Relaxed structures: monolayer Sb2Te3 on Sc(0001)

The learned potential PET-MAD placed the sheet on the contact. DFT then relaxed the sheet and the contact's outer planes.

The sheet on a slab of the contact (Sb14Sc48Te21), relaxed in r2SCAN+rVV10:
83
Lattice="-2.1317 11.0764 0 -8.5266 -7.3843 0 0 0 32.4691" pbc="T T F"
Sc -5.684 -4.923 6.854
Sc -7.816 -2.461 6.854
Sc -4.619 -1.846 6.854
Sc -1.421 -1.231 6.854
Sc -6.75 0.615 6.854
Sc -3.553 1.231 6.854
Sc -0.355 1.846 6.854
Sc -8.882 3.077 6.854
Sc -5.684 3.692 6.854
Sc -2.487 4.308 6.854
Sc -4.619 6.769 6.854
Sc -1.421 7.384 6.854
Sc -7.461 -4.308 9.429
Sc -4.263 -3.692 9.429
Sc -6.395 -1.231 9.429
Sc -3.198 -0.615 9.429
Sc 0 0 9.429
Sc -8.527 1.231 9.429
Sc -5.329 1.846 9.429
Sc -2.132 2.461 9.429
Sc -7.461 4.308 9.429
Sc -4.263 4.923 9.429
Sc -1.066 5.538 9.429
Sc -3.198 8 9.429
Sc -5.684 -4.923 12.05
Sc -7.816 -2.461 12.05
Sc -4.619 -1.846 12.05
Sc -1.421 -1.231 12.05
Sc -6.75 0.615 12.05
Sc -3.553 1.231 12.05
Sc -0.355 1.846 12.05
Sc -8.882 3.077 12.05
Sc -5.684 3.692 12.05
Sc -2.487 4.308 12.05
Sc -4.619 6.769 12.05
Sc -1.421 7.384 12.05
Sc -7.679 -4.276 14.343
Sc -9.427 -1.672 14.502
Sc -6.301 -1.522 14.588
Sc -0.274 0.113 14.58
Sc -8.397 1.284 14.637
Sc -6.337 7.248 14.565
Sc -3.179 -0.84 14.661
Sc -2.24 2.652 14.744
Sc -3.001 8.134 14.676
Sc -4.123 5.05 14.778
Sc -7.717 4.317 14.868
Sc -5.25 1.661 15.068
Te -6.208 -4.241 16.599
Te -7.069 -0.095 16.847
Te -9.665 2.688 16.76
Te -5.722 3.875 16.799
Te -4.828 8.134 16.807
Te -2.836 0.883 16.883
Te -1.934 4.771 16.851
Sb -5.087 0.629 18.889
Sb -7.252 -3 18.96
Sb -7.79 -5.802 19.517
Sb -4.529 -2.15 19.625
Sb -3.766 5.238 19.702
Sb -2.52 7.847 19.767
Sb -7.399 3.873 19.855
Te -1.503 5.717 21.313
Te -6.062 5.82 21.51
Te -3.914 9.477 21.683
Te -8.311 2.106 21.85
Te -6.112 -1.449 21.927
Te -3.905 2.152 21.886
Te -8.214 -5.127 22.186
Sb -3.942 -0.248 23.678
Sb -6.15 3.392 23.68
Sb -10.321 3.457 23.712
Sb -5.92 -3.93 23.896
Sb -2.153 3.332 23.905
Sb -3.833 7.112 23.866
Sb -8.18 -0.419 24.184
Te -6.022 0.968 25.447
Te -3.662 -2.769 25.517
Te -8.255 4.561 25.508
Te -4.154 4.617 25.545
Te -1.895 1.072 25.564
Te -7.876 -2.805 25.692
Te -1.816 8.138 25.655

The sheet on a slab of the contact (Sb14Sc60Te21), relaxed in r2SCAN+rVV10:
95
Lattice="-2.1317 11.0764 0 -8.5266 -7.3843 0 0 0 35.1214" pbc="T T F"
Sc -7.461 -4.308 6.918
Sc -4.263 -3.692 6.918
Sc -6.395 -1.231 6.918
Sc -3.198 -0.615 6.918
Sc 0 0 6.918
Sc -8.527 1.231 6.918
Sc -5.329 1.846 6.918
Sc -2.132 2.461 6.918
Sc -7.461 4.308 6.918
Sc -4.263 4.923 6.918
Sc -1.066 5.538 6.918
Sc -3.198 8 6.918
Sc -5.684 -4.923 9.505
Sc -7.816 -2.461 9.505
Sc -4.619 -1.846 9.505
Sc -1.421 -1.231 9.505
Sc -6.75 0.615 9.505
Sc -3.553 1.231 9.505
Sc -0.355 1.846 9.505
Sc -8.882 3.077 9.505
Sc -5.684 3.692 9.505
Sc -2.487 4.308 9.505
Sc -4.619 6.769 9.505
Sc -1.421 7.384 9.505
Sc -7.461 -4.308 12.152
Sc -4.263 -3.692 12.152
Sc -6.395 -1.231 12.152
Sc -3.198 -0.615 12.152
Sc 0 0 12.152
Sc -8.527 1.231 12.152
Sc -5.329 1.846 12.152
Sc -2.132 2.461 12.152
Sc -7.461 4.308 12.152
Sc -4.263 4.923 12.152
Sc -1.066 5.538 12.152
Sc -3.198 8 12.152
Sc -5.684 -4.923 14.753
Sc -7.816 -2.461 14.753
Sc -4.619 -1.846 14.753
Sc -1.421 -1.231 14.753
Sc -6.75 0.615 14.753
Sc -3.553 1.231 14.753
Sc -0.355 1.846 14.753
Sc -8.882 3.077 14.753
Sc -5.684 3.692 14.753
Sc -2.487 4.308 14.753
Sc -4.619 6.769 14.753
Sc -1.421 7.384 14.753
Sc -2.003 2.624 17.044
Sc -7.396 -4.512 17.195
Sc -3.331 -0.572 17.264
Sc -0.28 0.062 17.276
Sc -7.503 4.173 17.336
Sc -4.041 5.093 17.285
Sc -9.379 -1.852 17.444
Sc -6.383 7.15 17.399
Sc -3.41 8.094 17.362
Sc -6.349 -1.397 17.493
Sc -5.212 2.066 17.564
Sc -8.741 1.254 17.746
Te -2.76 1.392 19.315
Te -3.346 -2.303 19.508
Te -6.613 0.582 19.508
Te -5.678 4.63 19.46
Te -7.668 -3.16 19.553
Te -9.363 3.69 19.563
Te -2.106 6.919 19.579
Sb -9.746 1.635 21.598
Sb -1.128 1.652 21.66
Sb -3.278 3.532 22.222
Sb -1.768 -1.122 22.32
Sb -6.413 -1.767 22.403
Sb -5.762 2.056 22.549
Sb -6.924 6.912 22.482
Te -7.146 -3.963 24.022
Te -4.771 -0.074 24.222
Te -4.811 7.319 24.383
Te -6.864 3.729 24.537
Te -9.038 -0.091 24.588
Te -0.408 -0.069 24.641
Te -2.53 3.572 24.895
Sb -6.829 1.227 26.38
Sb -4.706 4.804 26.399
Sb -2.567 8.525 26.387
Sb -4.78 -2.642 26.578
Sb -8.898 -2.207 26.601
Sb -2.636 0.993 26.609
Sb -9.121 4.887 26.878
Te -8.998 2.33 28.15
Te -2.761 -1.542 28.23
Te -6.78 -1.117 28.245
Te -4.783 2.472 28.212
Te -2.456 6.087 28.256
Te -0.676 2.124 28.395
Te -7.025 6.174 28.354
